Relaxed structures from a DFT study of these cases:
- the reaction Ru(EtCp)2 → C14H17Ru* + H* (by C-H scission, on the surface's metal atoms; Ru(EtCp)2 = bis(ethylcyclopentadienyl)ruthenium) on bare TiN(100)
- the reaction Ru(EtCp)2 → Ru(EtCp)* + EtCp* (Ru(EtCp)2 = bis(ethylcyclopentadienyl)ruthenium) on bare TiN(100)
- bis(ethylcyclopentadienyl)ruthenium adsorbed on bare TiN(100)
- the reaction Ru(EtCp)2 → C14H17Ru* + H* (by C-H scission, with the H going to the surface's N; Ru(EtCp)2 = bis(ethylcyclopentadienyl)ruthenium) on bare TiN(100)

They can include metastable forms and reference structures, such as a clean host or a free molecule. Learned potentials proposed many of the starting structures, and made any amorphous part.

A slab (C14H18N52RuTi52), relaxed in r2SCAN+rVV10 with the first 52 atoms held:
137
Lattice="10.77 0 0 0 10.77 0 0 0 27.5" pbc="T T F"
N 0 0 6
Ti 2.071 0.414 6
N 4.142 0.828 6
Ti 6.214 1.243 6
N 8.285 1.657 6
Ti 10.356 2.071 6
N 1.657 2.485 6
Ti 3.728 2.9 6
N 5.799 3.314 6
Ti 7.87 3.728 6
N 9.942 4.142 6
Ti 1.243 4.557 6
N 3.314 4.971 6
Ti 5.385 5.385 6
N 7.456 5.799 6
Ti 9.527 6.214 6
N 0.828 6.628 6
Ti 2.9 7.042 6
N 4.971 7.456 6
Ti 7.042 7.87 6
N 9.113 8.285 6
Ti 0.414 8.699 6
N 2.485 9.113 6
Ti 4.557 9.527 6
N 6.628 9.942 6
Ti 8.699 10.356 6
Ti 0 0 8.112
N 2.071 0.414 8.112
Ti 4.142 0.828 8.112
N 6.214 1.243 8.112
Ti 8.285 1.657 8.112
N 10.356 2.071 8.112
Ti 1.657 2.485 8.112
N 3.728 2.9 8.112
Ti 5.799 3.314 8.112
N 7.87 3.728 8.112
Ti 9.942 4.142 8.112
N 1.243 4.557 8.112
Ti 3.314 4.971 8.112
N 5.385 5.385 8.112
Ti 7.456 5.799 8.112
N 9.527 6.214 8.112
Ti 0.828 6.628 8.112
N 2.9 7.042 8.112
Ti 4.971 7.456 8.112
N 7.042 7.87 8.112
Ti 9.113 8.285 8.112
N 0.414 8.699 8.112
Ti 2.485 9.113 8.112
N 4.557 9.527 8.112
Ti 6.628 9.942 8.112
N 8.699 10.356 8.112
Ti 2.068 0.412 10.23
N 4.142 0.828 10.242
Ti 6.215 1.244 10.226
N 8.285 1.657 10.241
Ti 10.356 2.065 10.229
N 1.657 2.485 10.242
Ti 3.73 2.899 10.227
N 5.8 3.315 10.242
Ti 7.87 3.732 10.228
N 9.942 4.143 10.243
Ti 1.243 4.557 10.227
N 3.314 4.971 10.24
Ti 5.386 5.385 10.228
N 7.457 5.8 10.239
Ti 9.528 6.222 10.234
N 0.828 6.628 10.241
Ti 2.896 7.042 10.226
N 4.971 7.457 10.243
Ti 7.05 7.871 10.226
N 9.112 8.285 10.236
Ti 0.406 8.699 10.243
N 2.484 9.112 10.244
Ti 4.557 9.528 10.224
N 6.628 9.942 10.242
Ti 8.704 10.349 10.234
N 0 10.769 10.238
Ti 0.001 0.006 12.244
Ti 4.144 0.829 12.238
Ti 8.283 1.658 12.235
Ti 1.659 2.486 12.237
Ti 5.801 3.314 12.238
Ti 9.942 4.14 12.236
Ti 3.317 4.969 12.235
Ti 7.454 5.802 12.238
Ti 0.835 6.621 12.241
Ti 4.974 7.457 12.237
Ti 2.49 9.113 12.238
Ti 6.623 9.941 12.236
Ti 9.101 8.284 12.26
N 2.074 0.415 12.394
N 6.214 1.243 12.396
N 10.355 2.073 12.395
N 3.729 2.9 12.394
N 7.871 3.729 12.398
N 1.246 4.554 12.391
N 5.385 5.386 12.396
N 9.531 6.207 12.38
N 2.903 7.041 12.389
N 7.032 7.872 12.364
N 0.42 8.697 12.396
N 4.556 9.528 12.394
N 8.696 10.36 12.377
H 9.921 8.162 14.483
H 10.737 10.227 14.629
H 8.367 0.417 14.904
H 8.357 5.997 14.911
H 2.268 6.339 14.969
C 8.982 8.15 15.033
H 0.494 6.373 15.078
H 10.673 1.104 15.288
C 8.175 6.992 15.296
C 10.405 0.064 15.481
C 1.42 6.227 15.647
C 8.908 10.68 15.716
C 8.436 9.262 15.76
H 1.414 5.196 16.008
C 7.118 7.387 16.167
H 0.207 10.474 16.339
H 1.627 8.243 16.383
H 6.337 6.746 16.546
C 7.282 8.777 16.455
H 8.62 0.413 16.643
C 1.51 7.233 16.79
Ru 9.056 7.685 17.142
H 6.643 9.373 17.092
H 2.419 7.033 17.371
H 10.338 5.122 17.622
C 0.332 7.228 17.716
C 10.26 6.114 18.039
C 10.633 8.345 18.484
H 0.295 9.335 18.476
C 9.278 6.545 18.985
C 9.509 7.927 19.261
H 8.498 5.933 19.412
H 8.938 8.544 19.937

A slab (C14H18N52RuTi52), relaxed in r2SCAN+rVV10 with the first 52 atoms held:
137
Lattice="10.77 0 0 0 10.77 0 0 0 27.5" pbc="T T F"
N 0 0 6
Ti 2.071 0.414 6
N 4.142 0.828 6
Ti 6.214 1.243 6
N 8.285 1.657 6
Ti 10.356 2.071 6
N 1.657 2.485 6
Ti 3.728 2.9 6
N 5.799 3.314 6
Ti 7.87 3.728 6
N 9.942 4.142 6
Ti 1.243 4.557 6
N 3.314 4.971 6
Ti 5.385 5.385 6
N 7.456 5.799 6
Ti 9.527 6.214 6
N 0.828 6.628 6
Ti 2.9 7.042 6
N 4.971 7.456 6
Ti 7.042 7.87 6
N 9.113 8.285 6
Ti 0.414 8.699 6
N 2.485 9.113 6
Ti 4.557 9.527 6
N 6.628 9.942 6
Ti 8.699 10.356 6
Ti 0 0 8.112
N 2.071 0.414 8.112
Ti 4.142 0.828 8.112
N 6.214 1.243 8.112
Ti 8.285 1.657 8.112
N 10.356 2.071 8.112
Ti 1.657 2.485 8.112
N 3.728 2.9 8.112
Ti 5.799 3.314 8.112
N 7.87 3.728 8.112
Ti 9.942 4.142 8.112
N 1.243 4.557 8.112
Ti 3.314 4.971 8.112
N 5.385 5.385 8.112
Ti 7.456 5.799 8.112
N 9.527 6.214 8.112
Ti 0.828 6.628 8.112
N 2.9 7.042 8.112
Ti 4.971 7.456 8.112
N 7.042 7.87 8.112
Ti 9.113 8.285 8.112
N 0.414 8.699 8.112
Ti 2.485 9.113 8.112
N 4.557 9.527 8.112
Ti 6.628 9.942 8.112
N 8.699 10.356 8.112
N 0 -0.001 10.241
Ti 2.075 0.414 10.228
N 4.143 0.828 10.238
Ti 6.214 1.235 10.226
N 8.285 1.657 10.243
Ti 10.358 2.069 10.227
N 1.658 2.484 10.242
Ti 3.728 2.899 10.228
N 5.8 3.314 10.242
Ti 7.871 3.728 10.225
N 9.941 4.142 10.242
Ti 1.242 4.555 10.227
N 3.314 4.97 10.24
Ti 5.385 5.389 10.227
N 7.455 5.801 10.244
Ti 9.525 6.216 10.23
N 0.828 6.628 10.242
Ti 2.9 7.042 10.227
N 4.971 7.457 10.241
Ti 7.042 7.878 10.243
N 9.112 8.285 10.238
Ti 0.408 8.699 10.229
N 2.485 9.113 10.243
Ti 4.565 9.526 10.234
N 6.628 9.942 10.236
Ti 8.692 10.351 10.234
Ti 0 0.002 12.235
Ti 4.145 0.831 12.237
Ti 8.283 1.662 12.238
Ti 1.658 2.483 12.239
Ti 5.799 3.311 12.237
Ti 9.942 4.141 12.239
Ti 3.312 4.967 12.235
Ti 7.456 5.794 12.238
Ti 0.83 6.625 12.237
Ti 4.963 7.45 12.241
Ti 9.119 8.283 12.244
Ti 2.482 9.113 12.235
Ti 6.627 9.953 12.259
N 2.072 0.413 12.398
N 6.215 1.253 12.362
N 10.356 2.071 12.397
N 3.729 2.899 12.396
N 7.871 3.729 12.393
N 1.243 4.555 12.394
N 5.384 5.383 12.392
N 9.528 6.21 12.394
N 2.897 7.04 12.391
N 7.04 7.865 12.396
N 0.416 8.699 12.394
N 4.55 9.523 12.38
N 8.702 10.359 12.376
H 6.504 9.136 14.487
H 8.569 8.307 14.633
H 4.355 10.73 14.894
H 9.549 10.673 14.885
H 4.609 6.086 15.003
C 6.501 10.081 15.025
H 4.649 7.859 15.113
C 5.353 0.136 15.275
H 10.214 8.365 15.298
C 9.176 8.645 15.484
C 4.509 6.934 15.684
C 9.035 10.145 15.701
C 7.622 10.631 15.736
C 5.763 1.206 16.123
H 3.482 6.941 16.056
H 8.808 8.086 16.347
C 7.152 1.035 16.406
H 6.53 6.707 16.395
H 5.132 2.002 16.487
H 9.538 10.44 16.626
C 5.527 6.839 16.815
H 7.759 1.684 17.02
Ru 6.041 10.052 17.135
H 5.323 5.937 17.405
C 5.549 8.021 17.734
H 3.456 8.82 17.651
C 4.454 8.887 18.057
H 7.658 8.02 18.487
C 6.679 8.475 18.492
C 4.909 9.869 18.99
C 6.288 9.613 19.26
H 4.313 10.659 19.419
H 6.918 10.174 19.932

A slab (C14H18N52RuTi52), relaxed in r2SCAN+rVV10 with the first 52 atoms held:
137
Lattice="10.77 0 0 0 10.77 0 0 0 27.5" pbc="T T F"
N 0 0 6
Ti 2.071 0.414 6
N 4.142 0.828 6
Ti 6.214 1.243 6
N 8.285 1.657 6
Ti 10.356 2.071 6
N 1.657 2.485 6
Ti 3.728 2.9 6
N 5.799 3.314 6
Ti 7.87 3.728 6
N 9.942 4.142 6
Ti 1.243 4.557 6
N 3.314 4.971 6
Ti 5.385 5.385 6
N 7.456 5.799 6
Ti 9.527 6.214 6
N 0.828 6.628 6
Ti 2.9 7.042 6
N 4.971 7.456 6
Ti 7.042 7.87 6
N 9.113 8.285 6
Ti 0.414 8.699 6
N 2.485 9.113 6
Ti 4.557 9.527 6
N 6.628 9.942 6
Ti 8.699 10.356 6
Ti 0 0 8.112
N 2.071 0.414 8.112
Ti 4.142 0.828 8.112
N 6.214 1.243 8.112
Ti 8.285 1.657 8.112
N 10.356 2.071 8.112
Ti 1.657 2.485 8.112
N 3.728 2.9 8.112
Ti 5.799 3.314 8.112
N 7.87 3.728 8.112
Ti 9.942 4.142 8.112
N 1.243 4.557 8.112
Ti 3.314 4.971 8.112
N 5.385 5.385 8.112
Ti 7.456 5.799 8.112
N 9.527 6.214 8.112
Ti 0.828 6.628 8.112
N 2.9 7.042 8.112
Ti 4.971 7.456 8.112
N 7.042 7.87 8.112
Ti 9.113 8.285 8.112
N 0.414 8.699 8.112
Ti 2.485 9.113 8.112
N 4.557 9.527 8.112
Ti 6.628 9.942 8.112
N 8.699 10.356 8.112
N 0 -0.001 10.243
Ti 2.071 0.414 10.225
N 4.142 0.829 10.242
Ti 6.214 1.244 10.227
N 8.284 1.657 10.244
Ti 10.355 2.071 10.229
N 1.657 2.485 10.24
Ti 3.727 2.904 10.232
N 5.799 3.314 10.242
Ti 7.869 3.733 10.23
N 9.941 4.143 10.241
Ti 1.245 4.557 10.232
N 3.314 4.971 10.239
Ti 5.382 5.385 10.232
N 7.454 5.8 10.233
Ti 9.525 6.217 10.232
N 0.828 6.627 10.237
Ti 2.9 7.038 10.228
N 4.972 7.457 10.241
Ti 7.048 7.869 10.233
N 9.113 8.284 10.239
Ti 0.41 8.697 10.233
N 2.485 9.112 10.243
Ti 4.558 9.527 10.225
N 6.628 9.941 10.242
Ti 8.7 10.35 10.232
Ti 0 0 12.24
Ti 4.142 0.827 12.238
Ti 8.285 1.657 12.241
Ti 1.658 2.482 12.234
Ti 5.799 3.313 12.238
Ti 9.941 4.141 12.236
Ti 3.317 4.97 12.25
Ti 7.445 5.806 12.237
Ti 0.835 6.625 12.233
Ti 4.969 7.46 12.235
Ti 2.485 9.114 12.238
Ti 6.627 9.943 12.237
Ti 9.113 8.282 12.251
N 2.071 0.414 12.393
N 6.213 1.243 12.394
N 10.356 2.071 12.397
N 3.728 2.896 12.394
N 7.87 3.726 12.387
N 1.242 4.553 12.385
N 5.383 5.386 12.389
N 9.53 6.208 12.368
N 2.899 7.045 12.385
N 7.038 7.872 12.388
N 0.418 8.699 12.394
N 4.556 9.529 12.393
N 8.698 10.358 12.398
H 8.13 5.314 14.365
H 9.892 7.492 14.598
H 2.936 4.344 14.834
H 3.625 5.992 14.848
H 1.131 6.079 14.763
H 8.466 8.52 14.796
H 0.181 3.389 14.936
C 9.21 7.918 15.344
C 3.02 5.274 15.41
C 7.954 5.623 15.387
C 1.635 5.846 15.711
H 10.561 9.565 15.703
C 0.164 3.71 15.97
C 8.498 6.789 16.021
H 6.782 3.889 16.184
H 3.561 5.032 16.328
H 1.729 6.789 16.255
C 9.991 8.831 16.277
C 7.286 4.826 16.366
C 0.785 4.894 16.488
Ru 9.401 4.979 16.857
H 10.691 8.253 16.884
H 9.767 2.085 16.975
H 9.328 9.374 16.952
C 10.315 3.012 17.052
C 8.16 6.692 17.411
C 7.418 5.49 17.622
C 0.545 4.912 17.9
C 10.552 3.756 18.248
H 8.422 7.41 18.173
H 7.025 5.147 18.567
H 0.892 5.674 18.583
H 10.215 3.49 19.237

A slab (C14H18N52RuTi52), relaxed in r2SCAN+rVV10 with the first 52 atoms held:
137
Lattice="10.77 0 0 0 10.77 0 0 0 27.5" pbc="T T F"
N 0 0 6
Ti 2.071 0.414 6
N 4.142 0.828 6
Ti 6.214 1.243 6
N 8.285 1.657 6
Ti 10.356 2.071 6
N 1.657 2.485 6
Ti 3.728 2.9 6
N 5.799 3.314 6
Ti 7.87 3.728 6
N 9.942 4.142 6
Ti 1.243 4.557 6
N 3.314 4.971 6
Ti 5.385 5.385 6
N 7.456 5.799 6
Ti 9.527 6.214 6
N 0.828 6.628 6
Ti 2.9 7.042 6
N 4.971 7.456 6
Ti 7.042 7.87 6
N 9.113 8.285 6
Ti 0.414 8.699 6
N 2.485 9.113 6
Ti 4.557 9.527 6
N 6.628 9.942 6
Ti 8.699 10.356 6
Ti 0 0 8.112
N 2.071 0.414 8.112
Ti 4.142 0.828 8.112
N 6.214 1.243 8.112
Ti 8.285 1.657 8.112
N 10.356 2.071 8.112
Ti 1.657 2.485 8.112
N 3.728 2.9 8.112
Ti 5.799 3.314 8.112
N 7.87 3.728 8.112
Ti 9.942 4.142 8.112
N 1.243 4.557 8.112
Ti 3.314 4.971 8.112
N 5.385 5.385 8.112
Ti 7.456 5.799 8.112
N 9.527 6.214 8.112
Ti 0.828 6.628 8.112
N 2.9 7.042 8.112
Ti 4.971 7.456 8.112
N 7.042 7.87 8.112
Ti 9.113 8.285 8.112
N 0.414 8.699 8.112
Ti 2.485 9.113 8.112
N 4.557 9.527 8.112
Ti 6.628 9.942 8.112
N 8.699 10.356 8.112
N 10.769 0.001 10.242
Ti 2.07 0.416 10.224
N 4.14 0.83 10.241
Ti 6.211 1.247 10.231
N 8.282 1.657 10.242
Ti 10.352 2.076 10.23
N 1.657 2.486 10.24
Ti 3.73 2.91 10.235
N 5.799 3.314 10.238
Ti 7.867 3.728 10.237
N 9.941 4.143 10.242
Ti 1.248 4.557 10.236
N 3.314 4.972 10.233
Ti 5.379 5.38 10.234
N 7.455 5.799 10.243
Ti 9.528 6.209 10.228
N 0.829 6.627 10.239
Ti 2.902 7.034 10.23
N 4.971 7.455 10.243
Ti 7.042 7.869 10.227
N 9.113 8.283 10.242
Ti 0.414 8.698 10.226
N 2.485 9.112 10.241
Ti 4.557 9.526 10.223
N 6.627 9.942 10.242
Ti 8.697 10.356 10.226
Ti 4.139 0.822 12.233
Ti 8.284 1.653 12.237
Ti 1.653 2.478 12.231
Ti 5.798 3.312 12.25
Ti 7.455 5.804 12.237
Ti 0.826 6.631 12.231
Ti 4.971 7.46 12.24
Ti 9.113 8.286 12.238
Ti 2.485 9.113 12.236
Ti 6.626 9.94 12.238
Ti -0.001 10.767 12.237
Ti 9.942 4.142 12.251
Ti 3.322 4.981 12.258
N 2.07 0.413 12.394
N 6.212 1.239 12.396
N 10.355 2.067 12.393
N 3.724 2.892 12.376
N 7.871 3.727 12.396
N 1.239 4.557 12.383
N 5.39 5.39 12.38
N 9.528 6.216 12.394
N 2.897 7.05 12.376
N 7.042 7.872 12.393
N 0.413 8.699 12.396
N 4.555 9.527 12.393
N 8.698 10.355 12.394
H 2.779 4.356 14.336
H 6.163 3.808 14.613
H 4.807 2.679 14.805
H 9.498 3.59 14.756
H 0.149 4.651 14.981
C 3.326 4.966 15.052
C 5.414 3.422 15.332
H 0.742 2.265 15.424
H 1.957 6.718 15.366
C 10.214 3.985 15.487
C 4.533 4.565 15.721
C 2.837 6.165 15.66
H 6.774 1.934 16.104
C 0.177 2.837 16.17
H 9.637 4.583 16.196
C 6.168 2.762 16.477
H 10.209 2.138 16.585
C 4.779 5.536 16.743
C 3.74 6.515 16.706
H 6.837 3.467 16.975
Ru 2.85 4.553 17.116
H 5.47 2.377 17.222
H 2.65 1.64 17.252
C 1.102 3.256 17.272
H 5.613 5.532 17.427
H 3.658 7.376 17.352
C 2.268 2.543 17.707
H 0.159 5.112 18.104
C 0.943 4.373 18.156
C 2.818 3.215 18.841
C 1.998 4.349 19.117
H 3.692 2.914 19.397
H 2.143 5.058 19.916

A slab (C14H18N52RuTi52), relaxed in r2SCAN+rVV10 with the first 52 atoms held:
137
Lattice="10.77 0 0 0 10.77 0 0 0 27.5" pbc="T T F"
N 0 0 6
Ti 2.071 0.414 6
N 4.142 0.828 6
Ti 6.214 1.243 6
N 8.285 1.657 6
Ti 10.356 2.071 6
N 1.657 2.485 6
Ti 3.728 2.9 6
N 5.799 3.314 6
Ti 7.87 3.728 6
N 9.942 4.142 6
Ti 1.243 4.557 6
N 3.314 4.971 6
Ti 5.385 5.385 6
N 7.456 5.799 6
Ti 9.527 6.214 6
N 0.828 6.628 6
Ti 2.9 7.042 6
N 4.971 7.456 6
Ti 7.042 7.87 6
N 9.113 8.285 6
Ti 0.414 8.699 6
N 2.485 9.113 6
Ti 4.557 9.527 6
N 6.628 9.942 6
Ti 8.699 10.356 6
Ti 0 0 8.112
N 2.071 0.414 8.112
Ti 4.142 0.828 8.112
N 6.214 1.243 8.112
Ti 8.285 1.657 8.112
N 10.356 2.071 8.112
Ti 1.657 2.485 8.112
N 3.728 2.9 8.112
Ti 5.799 3.314 8.112
N 7.87 3.728 8.112
Ti 9.942 4.142 8.112
N 1.243 4.557 8.112
Ti 3.314 4.971 8.112
N 5.385 5.385 8.112
Ti 7.456 5.799 8.112
N 9.527 6.214 8.112
Ti 0.828 6.628 8.112
N 2.9 7.042 8.112
Ti 4.971 7.456 8.112
N 7.042 7.87 8.112
Ti 9.113 8.285 8.112
N 0.414 8.699 8.112
Ti 2.485 9.113 8.112
N 4.557 9.527 8.112
Ti 6.628 9.942 8.112
N 8.699 10.356 8.112
N 0.001 0.001 10.243
Ti 2.072 0.416 10.229
N 4.142 0.828 10.244
Ti 6.213 1.239 10.226
N 8.285 1.656 10.242
Ti 10.358 2.071 10.229
N 1.658 2.486 10.242
Ti 3.727 2.903 10.232
N 5.799 3.313 10.242
Ti 7.87 3.727 10.225
N 9.942 4.143 10.24
Ti 1.246 4.557 10.231
N 3.314 4.971 10.24
Ti 5.382 5.389 10.231
N 7.456 5.799 10.242
Ti 9.527 6.214 10.225
N 0.829 6.629 10.239
Ti 2.904 7.041 10.221
N 4.971 7.456 10.24
Ti 7.038 7.87 10.234
N 9.113 8.285 10.243
Ti 0.415 8.7 10.229
N 2.485 9.114 10.242
Ti 4.556 9.522 10.233
N 6.627 9.94 10.243
Ti 8.699 10.355 10.228
Ti 0.002 0.001 12.239
Ti 4.141 0.828 12.239
Ti 8.285 1.656 12.238
Ti 1.658 2.488 12.24
Ti 5.801 3.311 12.235
Ti 9.941 4.142 12.234
Ti 3.316 4.979 12.248
Ti 7.458 5.798 12.235
Ti 0.83 6.631 12.232
Ti 9.115 8.283 12.24
Ti 2.485 9.11 12.24
Ti 6.628 9.939 12.239
N 2.892 7.044 12.339
Ti 4.962 7.454 12.253
N 2.071 0.416 12.397
N 6.215 1.242 12.394
N 10.356 2.072 12.397
N 3.73 2.9 12.403
N 7.871 3.727 12.394
N 1.243 4.558 12.381
N 5.392 5.38 12.373
N 9.528 6.212 12.396
N 7.043 7.868 12.402
N 0.414 8.699 12.396
N 4.555 9.53 12.394
N 8.699 10.356 12.394
H 0.547 5.207 14.813
H 5.542 6.947 14.899
H 2.14 3.3 14.987
H 4.081 4.687 15.045
C 4.482 6.891 15.117
C 3.702 5.69 15.194
C 3.619 7.993 15.41
H 3.905 9.035 15.421
C 2.356 6.041 15.548
C 1.189 5.114 15.7
C 2.317 7.469 15.674
C 1.581 3.652 15.86
H 1.439 8.051 15.917
H 0.698 3.02 15.966
H 0.581 5.439 16.549
H 2.22 3.51 16.735
Ru 3.726 6.667 17.143
H 6.243 5.782 18.323
H 0.55 7.087 18.25
C 5.255 6.121 18.593
H 4.074 4.221 18.693
H 5.503 8.341 18.744
C 4.105 5.297 18.789
C 4.862 7.476 18.814
H 1.395 4.765 18.883
C 2.994 6.131 19.134
C 3.473 7.481 19.147
C 0.531 6.705 19.273
H 2.884 8.358 19.368
C 1.617 5.656 19.478
H 10.313 6.286 19.467
H 0.667 7.553 19.946
H 1.609 5.328 20.525

A slab (C14H18N52RuTi52), relaxed in r2SCAN+rVV10 with the first 52 atoms held:
137
Lattice="10.77 0 0 0 10.77 0 0 0 27.5" pbc="T T F"
N 0 0 6
Ti 2.071 0.414 6
N 4.142 0.828 6
Ti 6.214 1.243 6
N 8.285 1.657 6
Ti 10.356 2.071 6
N 1.657 2.485 6
Ti 3.728 2.9 6
N 5.799 3.314 6
Ti 7.87 3.728 6
N 9.942 4.142 6
Ti 1.243 4.557 6
N 3.314 4.971 6
Ti 5.385 5.385 6
N 7.456 5.799 6
Ti 9.527 6.214 6
N 0.828 6.628 6
Ti 2.9 7.042 6
N 4.971 7.456 6
Ti 7.042 7.87 6
N 9.113 8.285 6
Ti 0.414 8.699 6
N 2.485 9.113 6
Ti 4.557 9.527 6
N 6.628 9.942 6
Ti 8.699 10.356 6
Ti 0 0 8.112
N 2.071 0.414 8.112
Ti 4.142 0.828 8.112
N 6.214 1.243 8.112
Ti 8.285 1.657 8.112
N 10.356 2.071 8.112
Ti 1.657 2.485 8.112
N 3.728 2.9 8.112
Ti 5.799 3.314 8.112
N 7.87 3.728 8.112
Ti 9.942 4.142 8.112
N 1.243 4.557 8.112
Ti 3.314 4.971 8.112
N 5.385 5.385 8.112
Ti 7.456 5.799 8.112
N 9.527 6.214 8.112
Ti 0.828 6.628 8.112
N 2.9 7.042 8.112
Ti 4.971 7.456 8.112
N 7.042 7.87 8.112
Ti 9.113 8.285 8.112
N 0.414 8.699 8.112
Ti 2.485 9.113 8.112
N 4.557 9.527 8.112
Ti 6.628 9.942 8.112
N 8.699 10.356 8.112
N 0 0 10.242
Ti 2.067 0.411 10.231
N 4.142 0.828 10.242
Ti 6.216 1.242 10.226
N 8.286 1.657 10.242
Ti 10.356 2.067 10.232
N 1.657 2.485 10.242
Ti 3.728 2.899 10.227
N 5.8 3.314 10.242
Ti 7.871 3.73 10.227
N 9.942 4.142 10.242
Ti 1.242 4.558 10.227
N 3.313 4.971 10.242
Ti 5.384 5.386 10.228
N 7.456 5.8 10.243
Ti 9.529 6.216 10.232
N 0.829 6.629 10.233
Ti 2.897 7.044 10.234
N 4.97 7.457 10.243
Ti 7.042 7.871 10.228
N 9.113 8.285 10.241
Ti 0.415 8.701 10.223
N 2.485 9.113 10.242
Ti 4.554 9.527 10.229
N 6.628 9.942 10.243
Ti 8.704 10.355 10.233
Ti 4.144 0.828 12.236
Ti 8.285 1.658 12.236
Ti 1.656 2.487 12.234
Ti 5.799 3.314 12.238
Ti 9.94 4.141 12.237
Ti 3.314 4.97 12.238
Ti 7.456 5.801 12.239
Ti 0.829 6.627 12.233
Ti 4.971 7.458 12.239
Ti 9.117 8.287 12.241
Ti 2.478 9.114 12.248
Ti 6.628 9.941 12.238
N 0.414 8.695 12.34
Ti 0.001 10.764 12.257
N 2.077 0.419 12.373
N 6.214 1.244 12.394
N 10.356 2.072 12.402
N 3.729 2.9 12.396
N 7.87 3.728 12.394
N 1.244 4.553 12.391
N 5.385 5.385 12.396
N 9.526 6.213 12.395
N 2.898 7.041 12.395
N 7.041 7.871 12.398
N 4.557 9.529 12.4
N 8.694 10.356 12.387
H 0.604 6.138 14.553
H 1.546 0.553 15.137
H 3.004 6.518 15.128
H 9.638 0.156 15.219
C 1.045 10.373 15.233
H 2.75 8.923 15.344
C 1.682 9.095 15.333
C 10.399 10.162 15.27
C 0.668 8.086 15.447
C 10.172 8.754 15.405
C 0.876 6.606 15.516
H 9.205 8.272 15.463
C 2.29 6.186 15.886
H 2.362 5.099 15.959
H 0.153 6.179 16.219
H 2.586 6.618 16.845
Ru 0.516 9.46 17.141
H 9.248 6.808 17.737
H 0.815 6.38 18.675
H 2.221 0.4 18.794
H 10.341 0.907 18.798
H 9.321 5.425 18.84
C 9.432 6.508 18.771
C 1.433 10.436 18.864
C 0.032 10.704 18.868
C 0.316 8.405 19.044
H 2.552 8.5 18.998
C 1.607 9.022 18.971
H 9.044 9.331 19.005
C 10.115 9.457 18.978
C 0.051 6.942 19.22
H 8.656 6.96 19.39
H 0.186 6.684 20.278

A slab (C14H18N52RuTi52), relaxed in r2SCAN+rVV10 with the first 52 atoms held:
137
Lattice="10.77 0 0 0 10.77 0 0 0 27.5" pbc="T T F"
N 0 0 6
Ti 2.071 0.414 6
N 4.142 0.828 6
Ti 6.214 1.243 6
N 8.285 1.657 6
Ti 10.356 2.071 6
N 1.657 2.485 6
Ti 3.728 2.9 6
N 5.799 3.314 6
Ti 7.87 3.728 6
N 9.942 4.142 6
Ti 1.243 4.557 6
N 3.314 4.971 6
Ti 5.385 5.385 6
N 7.456 5.799 6
Ti 9.527 6.214 6
N 0.828 6.628 6
Ti 2.9 7.042 6
N 4.971 7.456 6
Ti 7.042 7.87 6
N 9.113 8.285 6
Ti 0.414 8.699 6
N 2.485 9.113 6
Ti 4.557 9.527 6
N 6.628 9.942 6
Ti 8.699 10.356 6
Ti 0 0 8.112
N 2.071 0.414 8.112
Ti 4.142 0.828 8.112
N 6.214 1.243 8.112
Ti 8.285 1.657 8.112
N 10.356 2.071 8.112
Ti 1.657 2.485 8.112
N 3.728 2.9 8.112
Ti 5.799 3.314 8.112
N 7.87 3.728 8.112
Ti 9.942 4.142 8.112
N 1.243 4.557 8.112
Ti 3.314 4.971 8.112
N 5.385 5.385 8.112
Ti 7.456 5.799 8.112
N 9.527 6.214 8.112
Ti 0.828 6.628 8.112
N 2.9 7.042 8.112
Ti 4.971 7.456 8.112
N 7.042 7.87 8.112
Ti 9.113 8.285 8.112
N 0.414 8.699 8.112
Ti 2.485 9.113 8.112
N 4.557 9.527 8.112
Ti 6.628 9.942 8.112
N 8.699 10.356 8.112
N 0 0 10.247
Ti 2.064 0.412 10.226
N 4.143 0.829 10.243
Ti 6.226 1.235 10.224
N 8.285 1.656 10.249
Ti 10.346 2.06 10.235
N 1.656 2.484 10.244
Ti 3.736 2.906 10.223
Ti 7.867 3.726 10.225
N 9.94 4.139 10.244
Ti 1.24 4.555 10.217
Ti 9.526 6.218 10.22
N 0.827 6.63 10.244
Ti 2.906 7.039 10.226
Ti 7.039 7.874 10.229
Ti 0.407 8.707 10.23
N 2.485 9.114 10.243
Ti 4.564 9.53 10.219
Ti 8.699 10.354 10.188
N 5.802 3.31 10.269
N 3.31 4.97 10.271
Ti 5.386 5.389 10.285
N 7.46 5.801 10.267
N 4.97 7.461 10.273
N 9.112 8.284 10.251
N 6.63 9.942 10.251
Ti 4.141 0.822 12.233
Ti 1.651 2.47 12.235
Ti 9.94 4.131 12.241
N 5.386 5.386 12.236
Ti 0.818 6.636 12.236
Ti 2.472 9.122 12.236
N 8.714 10.349 12.206
Ti 10.747 -0.001 12.282
Ti 8.297 1.624 12.291
N 3.711 2.874 12.349
Ti 5.814 3.279 12.331
N 7.895 3.705 12.341
Ti 3.28 4.964 12.334
Ti 7.493 5.818 12.328
Ti 4.969 7.494 12.341
N 7.051 7.885 12.323
Ti 9.112 8.316 12.284
Ti 6.66 9.949 12.299
N 2.069 0.416 12.398
N 6.2 1.253 12.371
N 10.359 2.079 12.372
N 1.248 4.557 12.401
N 9.525 6.215 12.409
N 2.872 7.059 12.354
N 0.421 8.697 12.356
N 4.557 9.525 12.406
Ru 5.421 5.369 14.125
H 8.663 3.932 14.715
C 8.275 0.677 14.814
H 6.37 10.278 14.846
C 7.455 10.29 14.778
H 7.919 1.701 14.881
C 8.302 9.162 14.908
C 9.617 0.252 14.967
H 10.739 7.769 15.01
H 7.963 8.138 14.997
C 9.637 9.607 15.043
H 10.469 0.903 15.129
H 0.968 9.205 15.125
C 0.029 8.762 15.476
H 8.542 6.32 15.602
C 8.94 4.213 15.736
H 10.017 4.39 15.776
H 6.272 3.165 15.966
H 3.677 3.861 15.97
C 5.892 4.175 15.974
C 4.513 4.543 15.983
C 6.682 5.365 16.012
C 4.44 5.968 16.029
C 5.775 6.472 16.042
H 3.537 6.559 16.056
H 6.059 7.512 16.102
C 8.173 5.458 16.163
H 8.724 3.36 16.382
C 0.078 8.599 16.997
H 8.395 5.673 17.216
H 0.928 7.984 17.302
H 9.934 8.126 17.362
H 0.164 9.57 17.486
